Relaxed structures: P31c Si3N4(10-10) on I-42d CuGaS2(101)

2 cells of Si3N4(10-10) on 3 of CuGaS2(101), with [1-213] along [1-3-1]; the film is strained by +4.5% and +2.8% in the plane and −2.2% along its normal. The learned potential PET-MAD placed the film on the substrate, for up to three pairs of terminations. DFT then relaxed up to 6 Å on each side of the interface, with the rest of the substrate held and the rest of the film rigid, and the same atoms of each slab alone.

The interface (30 Cu, 30 Ga, 96 N, 60 S and 72 Si atoms), relaxed in r2SCAN+rVV10:
288
Lattice="7.9583 5.8653 0 -7.9583 5.8653 0 0 0 57.6" pbc="T T F"
S -6.631 5.031 7.066
S -1.326 5.031 7.066
S 3.98 5.031 7.066
S 1.266 2.735 8.054
S -1.387 8.601 8.054
S 3.919 8.601 8.054
Ga -5.686 6.636 8.192
Ga -0.381 6.636 8.192
Ga 4.925 6.636 8.192
Ga -2.661 4.394 8.746
Ga 2.645 4.394 8.746
Ga -0.008 10.259 8.746
S -3.904 6.236 9.475
S 1.401 6.236 9.475
S 6.707 6.236 9.475
Cu 0.099 2.175 9.935
Cu -2.554 8.04 9.935
Cu 2.752 8.04 9.935
S -1.339 3.873 10.576
S 3.967 3.873 10.576
S 1.314 9.738 10.576
Cu -5.339 5.646 11.157
Cu -0.033 5.646 11.157
Cu 5.272 5.646 11.157
S 1.327 1.569 11.769
S -1.326 7.435 11.769
S 3.98 7.435 11.769
Ga -2.653 3.332 12.358
Ga 2.653 3.332 12.358
Ga 0 9.197 12.358
S -3.982 5.098 12.95
S 1.324 5.098 12.95
S 6.629 5.098 12.95
Ga 0 0.999 13.541
Ga -2.653 6.865 13.541
Ga 2.653 6.865 13.541
S -1.326 2.767 14.135
S -3.979 8.632 14.135
S 1.326 8.632 14.135
Cu -5.306 4.532 14.724
Cu 0 4.532 14.724
Cu 5.306 4.532 14.724
S -6.629 6.298 15.316
S -1.324 6.298 15.316
S 3.982 6.298 15.316
Cu -2.653 2.199 15.907
Cu 2.653 2.199 15.907
Cu 0 8.065 15.907
S -3.979 3.964 16.497
S 1.326 3.964 16.497
S -1.326 9.83 16.497
Ga -2.653 5.732 17.09
Ga 2.653 5.732 17.09
Ga 0 11.597 17.09
S -1.329 1.633 17.682
S -3.982 7.498 17.682
S 1.324 7.498 17.682
Ga 0 3.399 18.273
Ga -2.653 9.264 18.273
Ga 2.653 9.264 18.273
S -6.632 5.166 18.867
S -1.326 5.166 18.867
S 3.979 5.166 18.867
Cu -5.306 6.931 19.456
Cu 0 6.932 19.456
Cu 5.306 6.931 19.456
S 1.329 2.832 20.048
S -1.324 8.698 20.048
S 3.982 8.698 20.048
Cu -2.653 4.599 20.639
Cu 2.653 4.599 20.639
Cu 0 10.464 20.639
S -3.979 6.364 21.228
S 1.326 6.364 21.228
S 6.632 6.364 21.228
Ga 0 2.266 21.822
Ga -2.653 8.131 21.822
Ga 2.653 8.131 21.822
S -1.329 4.032 22.414
S 3.977 4.032 22.414
S 1.324 9.898 22.414
Ga -5.306 5.798 23.005
Ga 0 5.798 23.005
Ga 5.306 5.799 23.005
S 1.326 1.701 23.599
S -1.326 7.566 23.599
S 3.979 7.566 23.599
Cu -2.653 3.466 24.188
Cu 2.653 3.466 24.188
Cu 0 9.331 24.188
S 6.678 5.27 24.739
S -3.979 5.238 24.766
S 1.343 5.237 24.767
Cu 0.016 1.189 25.419
Cu -2.618 6.975 25.384
Cu 2.672 7 25.38
S 1.308 8.722 25.948
S -3.957 8.755 25.896
S -1.367 2.886 26.084
Ga 5.273 4.695 26.43
Ga 0.022 4.628 26.53
Ga -5.371 4.673 26.483
S 4.089 6.518 27.121
S -1.33 6.369 27.171
S -6.597 6.483 27.206
Ga -0.043 8.165 27.709
Ga 2.834 2.348 27.79
Ga -2.646 2.423 28
S -1.34 10 28.133
S 1.414 4.106 28.246
S -4.087 4.142 28.25
Cu 2.817 5.765 28.706
Cu -2.686 5.912 28.858
Cu 0.198 11.516 28.88
S -3.917 7.767 29.62
Cu 2.115 9.644 29.619
Cu 0.003 3.832 29.918
S 0.437 8.293 29.985
S -1.625 2.35 30.14
Cu -2.114 9.027 30.117
N 2.927 6.424 30.536
N -2.372 5.425 30.789
N 0.054 11.566 30.81
N 5.409 4.973 30.862
N -5.292 5.184 30.865
N 0.428 5.325 31.141
Si 1.387 6.669 31.205
Si 3.981 5.522 31.388
Si -3.815 5.405 31.495
Si -6.49 6.116 31.469
Si 6.731 5.407 31.831
Si -1.065 5.415 31.856
Si -2.025 2.483 32.384
Si -2.014 8.391 32.431
N 1.649 1.267 32.842
N -1.209 3.946 32.849
N -1.147 6.936 32.847
N 1.596 7.341 32.831
N -1.224 1.014 32.908
N -1.097 9.833 32.857
N 3.807 5.57 33.09
N -3.937 5.609 33.186
N 4.339 8.494 33.202
N -3.601 8.495 33.27
Si 3.172 7.165 33.543
Si -4.691 7.123 33.605
Si 0.183 1.196 33.928
Si 0.22 7.108 33.911
Si -3.693 4.17 34.139
Si 4.217 4.201 34.126
Si -0.716 4.144 34.493
Si -0.716 10.02 34.522
N 0.42 5.508 34.726
N 0.423 11.367 34.763
N -0.047 2.579 35.02
N -0.07 8.453 35.042
N 5.616 4.44 35.136
N -2.316 4.397 35.154
N 2.801 6.946 35.23
N -5.025 3.998 35.269
N 2.916 4.003 35.277
N -5.145 6.939 35.26
Si -6.004 5.423 35.63
Si 1.937 5.431 35.618
Si 2.964 2.51 36.231
Si 2.964 8.367 36.224
Si -0.044 2.487 36.784
Si -2.576 4.142 36.823
Si 5.382 4.142 36.823
Si -0.044 8.352 36.784
N -3.406 2.565 37.018
N -3.406 8.431 37.018
N -0.88 1.037 37.338
N 1.613 2.467 37.318
N -0.878 3.972 37.302
N -6.341 5.403 37.325
N 1.617 5.403 37.325
N -0.88 6.902 37.338
N 1.613 8.332 37.318
N -0.878 9.837 37.302
N -3.404 5.497 37.624
N 4.554 5.497 37.624
Si -2.579 7.076 37.818
Si 5.38 7.076 37.818
Si -0.041 5.421 37.857
Si -0.041 11.286 37.857
Si -4.987 5.407 38.425
Si 2.972 5.407 38.425
Si 1.96 2.471 39.011
Si 1.96 8.336 39.011
N -5.111 3.959 39.387
N 2.847 3.959 39.387
N -5.039 6.907 39.373
N 2.92 6.907 39.373
N -2.342 7.4 39.506
N 5.616 7.4 39.506
N -0.106 5.524 39.598
N -0.106 11.389 39.598
N 0.436 2.57 39.898
N 0.436 8.435 39.898
Si -0.729 1.235 40.133
Si -0.729 7.1 40.133
Si -3.731 7.103 40.525
Si 4.227 7.103 40.525
Si 0.248 4.169 40.677
Si 0.248 10.034 40.677
Si -4.706 4.17 41.071
Si 3.252 4.17 41.071
N -3.539 5.504 41.302
N 4.42 5.504 41.302
N -4.086 8.457 41.605
N 3.873 8.457 41.605
N 1.637 4.465 41.696
N 1.637 10.33 41.696
N -1.138 1.028 41.816
N -1.061 3.97 41.829
N -1.138 6.893 41.816
N -1.061 9.836 41.829
Si -2.019 5.402 42.193
Si 5.94 5.402 42.193
Si -1.01 2.474 42.782
Si -1.01 8.339 42.782
Si -4.023 8.352 43.345
Si 3.935 8.352 43.345
Si 1.403 4.142 43.385
Si 1.403 10.007 43.385
N 0.574 2.565 43.58
N 0.574 8.431 43.58
N -2.366 2.467 43.88
N -4.857 3.972 43.864
N 3.101 3.972 43.864
N -2.362 5.403 43.887
N 5.596 5.403 43.887
N -4.859 6.902 43.899
N 3.099 6.902 43.899
N -2.366 8.332 43.88
N -7.383 5.497 44.186
N 0.575 5.497 44.186
Si 1.401 1.21 44.379
Si -4.02 5.421 44.419
Si 3.938 5.421 44.419
Si 1.401 7.076 44.379
Si -1.007 5.407 44.986
Si 6.951 5.407 44.986
Si -2.023 2.474 45.562
Si -2.023 8.339 45.562
N -1.058 1.05 45.931
N -1.058 6.916 45.931
N -1.148 3.97 45.953
N -1.148 9.835 45.953
N 1.649 1.513 46.069
N 1.649 7.378 46.069
N -4.068 5.51 46.167
N 3.89 5.51 46.167
N -3.539 8.432 46.446
N 4.419 8.432 46.446
Si -4.676 7.107 46.683
Si 3.282 7.107 46.683
Si 0.235 1.289 47.077
Si 0.235 7.154 47.077
Si -3.739 4.131 47.271
Si 4.22 4.131 47.271
Si -0.776 4.161 47.64
Si -0.776 10.026 47.64
N 0.387 5.521 47.877
N 0.387 11.387 47.877
N -0.119 2.61 48.138
N -0.119 8.476 48.138
N -5.146 3.907 48.306
N 2.812 3.907 48.306
N -2.363 4.403 48.307
N 5.595 4.403 48.307
Si -5.953 5.363 48.334
Si 2.005 5.363 48.334
N -5.096 6.823 48.345
N 2.862 6.823 48.345
Si 2.909 2.364 49.494
Si 2.909 8.229 49.494
Si -2.397 3.558 49.843
Si -2.397 9.423 49.843
Si 0.174 2.736 49.893
Si 0.174 8.601 49.893
N -3.554 8.365 50.147
N 4.405 8.365 50.147
N 1.583 2.237 50.456
N 1.583 8.102 50.456
N -0.935 3.707 50.563
N -0.935 9.572 50.563

The strained slab of P31c Si3N4(10-10) alone (96 N and 72 Si atoms), relaxed in r2SCAN+rVV10:
168
Lattice="7.9583 5.8653 0 -7.9583 5.8653 0 0 0 33.6" pbc="T T F"
N -4.901 6.641 6.837
N 3.058 6.642 6.838
N -2.388 5.139 6.952
N 5.571 5.14 6.952
N 0.42 5.467 7.235
N 0.421 11.33 7.235
Si -3.788 5.676 7.503
Si 4.17 5.676 7.503
Si -6.361 6.489 7.56
Si 1.598 6.492 7.56
Si -1.062 5.306 7.913
Si 6.896 5.305 7.913
Si -1.967 2.441 9.042
Si -1.968 8.306 9.042
N -1.161 0.984 9.088
N 1.625 1.474 9.088
N -1.1 3.895 9.056
N -1.161 6.849 9.088
N 1.625 7.34 9.088
N -1.101 9.76 9.056
N -4.083 5.562 9.26
N 3.875 5.562 9.26
N -3.588 8.473 9.517
N 4.371 8.473 9.517
Si -4.746 7.113 9.758
Si 3.213 7.113 9.758
Si 0.246 1.211 10.12
Si 0.246 7.077 10.12
Si -3.726 4.235 10.318
Si 4.232 4.236 10.318
Si -0.686 4.18 10.717
Si -0.686 10.045 10.717
N 0.45 5.511 10.952
N 0.451 11.376 10.953
N -0.075 2.582 11.236
N -0.075 8.448 11.236
N -2.318 4.447 11.334
N 5.64 4.447 11.334
N -5.02 4.004 11.475
N 2.938 4.004 11.475
N -5.118 6.925 11.45
N 2.841 6.925 11.45
Si -5.987 5.428 11.832
Si 1.971 5.428 11.832
Si 2.98 2.502 12.419
Si 2.98 8.367 12.419
Si -0.032 2.491 12.982
Si -2.564 4.146 13.021
Si 5.394 4.146 13.021
Si -0.032 8.356 12.982
N -3.393 2.569 13.216
N -3.393 8.435 13.216
N -0.868 1.041 13.535
N 1.625 2.471 13.516
N -0.866 3.976 13.499
N -6.329 5.407 13.523
N 1.629 5.407 13.523
N -0.868 6.906 13.535
N 1.625 8.336 13.516
N -0.866 9.841 13.499
N -3.392 5.501 13.822
N 4.566 5.501 13.822
Si -2.566 7.08 14.015
Si 5.392 7.08 14.015
Si -0.029 5.425 14.055
Si -0.029 11.29 14.055
Si -4.974 5.411 14.622
Si 2.984 5.411 14.622
Si 1.972 2.475 15.208
Si 1.972 8.34 15.208
N -5.099 3.963 15.585
N 2.859 3.963 15.585
N -5.027 6.911 15.57
N 2.932 6.911 15.57
N -2.33 7.404 15.703
N 5.628 7.404 15.703
N -0.094 5.528 15.795
N -0.093 11.394 15.795
N 0.448 2.574 16.095
N 0.448 8.439 16.095
Si -0.717 1.239 16.33
Si -0.717 7.104 16.33
Si -3.719 7.107 16.723
Si 4.239 7.107 16.723
Si 0.26 4.173 16.875
Si 0.26 10.039 16.875
Si -4.694 4.174 17.268
Si 3.265 4.174 17.268
N -3.527 5.508 17.499
N 4.432 5.508 17.499
N -4.074 8.462 17.802
N 3.885 8.462 17.802
N 1.649 4.469 17.893
N 1.649 10.335 17.893
N -1.126 1.032 18.013
N -1.049 3.975 18.027
N -1.126 6.897 18.013
N -1.049 9.84 18.027
Si -2.006 5.406 18.39
Si 5.952 5.406 18.39
Si -0.998 2.478 18.98
Si -0.998 8.343 18.98
Si -4.011 8.356 19.543
Si 3.948 8.356 19.543
Si 1.415 4.146 19.582
Si 1.415 10.011 19.582
N 0.586 2.569 19.777
N 0.586 8.435 19.777
N -2.354 2.471 20.077
N -4.845 3.976 20.061
N 3.114 3.976 20.061
N -2.35 5.407 20.084
N 5.609 5.407 20.084
N -4.847 6.906 20.097
N 3.112 6.906 20.097
N -2.354 8.336 20.077
N -7.371 5.501 20.383
N 0.587 5.501 20.383
Si 1.413 1.215 20.577
Si -4.008 5.425 20.616
Si 3.95 5.425 20.616
Si 1.413 7.08 20.577
Si -0.995 5.411 21.184
Si 6.963 5.411 21.184
Si -2.01 2.478 21.76
Si -2.01 8.343 21.76
N -1.046 1.055 22.128
N -1.046 6.92 22.128
N -1.135 3.974 22.151
N -1.136 9.839 22.151
N 1.662 1.517 22.267
N 1.662 7.382 22.267
N -4.056 5.514 22.364
N 3.902 5.514 22.364
N -3.527 8.436 22.643
N 4.431 8.436 22.643
Si -4.664 7.111 22.881
Si 3.294 7.111 22.881
Si 0.247 1.293 23.274
Si 0.247 7.158 23.274
Si -3.727 4.136 23.468
Si 4.232 4.136 23.468
Si -0.764 4.165 23.837
Si -0.764 10.03 23.837
N 0.399 5.526 24.074
N 0.399 11.391 24.074
N -0.107 2.615 24.336
N -0.107 8.48 24.336
N -5.134 3.911 24.503
N 2.824 3.911 24.503
N -2.351 4.407 24.504
N 5.607 4.407 24.504
Si -5.941 5.367 24.532
Si 2.017 5.367 24.532
N -5.084 6.827 24.542
N 2.874 6.827 24.542
Si 2.921 2.368 25.692
Si 2.921 8.233 25.692
Si -2.385 3.562 26.041
Si -2.385 9.427 26.041
Si 0.186 2.74 26.09
Si 0.186 8.605 26.09
N -3.542 8.369 26.344
N 4.417 8.369 26.344
N 1.595 2.241 26.654
N 1.595 8.106 26.654
N -0.923 3.711 26.761
N -0.923 9.576 26.761
